Relaxed crystal structures

Rb3Au7 (Cmmm), relaxed in PBE:
{"group": "Cmmm", "cell": {"a": 5.713, "b": 13.629, "c": 7.359}, "sites": [["Au", "4e", 0.25, 0.25, 0], ["Au", "8n", 0, 0.1077, 0.1954], ["Au", "2d", 0, 0, 0.5], ["Rb", "2b", 0.5, 0, 0], ["Rb", "4j", 0, 0.3381, 0.5]]}

CsRbAu2 (P4/mmm), relaxed in PBE:
{"group": "P4/mmm", "cell": {"a": 4.283, "c": 8.553}, "sites": [["Rb", "1a", 0, 0, 0], ["Cs", "1b", 0, 0, 0.5], ["Au", "2h", 0.5, 0.5, 0.2365]]}

RbAu (Fm-3m), relaxed in PBE:
{"group": "Fm-3m", "cell": {"a": 7.128}, "sites": [["Rb", "4a", 0, 0, 0], ["Au", "4b", 0.5, 0.5, 0.5]]}

CsRbAu2 (I41/amd), relaxed in PBE:
{"group": "I4_1/amd", "origin": 1, "cell": {"a": 7.289, "c": 14.551}, "sites": [["Rb", "4a", 0, 0, 0], ["Cs", "4b", 0, 0, 0.5], ["Au", "8e", 0, 0, 0.2441]]}

RbAu (P63/mmc), relaxed in PBE:
{"group": "P6_3/mmc", "cell": {"a": 6.051, "c": 7.067}, "sites": [["Rb", "2c", "1/3", "2/3", 0.25], ["Au", "2d", "1/3", "2/3", 0.75]]}

RbAu (P63/mmc), relaxed in PBE:
{"group": "P6_3/mmc", "cell": {"a": 4.888, "c": 8.744}, "sites": [["Rb", "2a", 0, 0, 0], ["Au", "2c", "1/3", "2/3", 0.25]]}

RbKAu2 (I41/amd), relaxed in PBE:
{"group": "I4_1/amd", "origin": 1, "cell": {"a": 6.987, "c": 13.953}, "sites": [["Rb", "4a", 0, 0, 0], ["K", "4b", 0, 0, 0.5], ["Au", "8e", 0, 0, 0.2563]]}

CsRbAu2 (Cmcm), relaxed in PBE:
{"group": "Cmcm", "cell": {"a": 5.411, "b": 21.651, "c": 7.238}, "sites": [["Rb", "4c", 0, 0.0794, 0.25], ["Cs", "4c", 0, 0.3097, 0.25], ["Au", "4c", 0, 0.9205, 0.25], ["Au", "4c", 0, 0.6859, 0.25]]}

CsRbAu2 (Pmmn), relaxed in PBE:
{"group": "Pmmn", "origin": 2, "cell": {"a": 5.14, "b": 7.29, "c": 10.299}, "sites": [["Cs", "2a", 0.25, 0.25, 0.1271], ["Rb", "2a", 0.25, 0.25, 0.6219], ["Au", "2b", 0.25, 0.75, 0.1343], ["Au", "2b", 0.25, 0.75, 0.617]]}
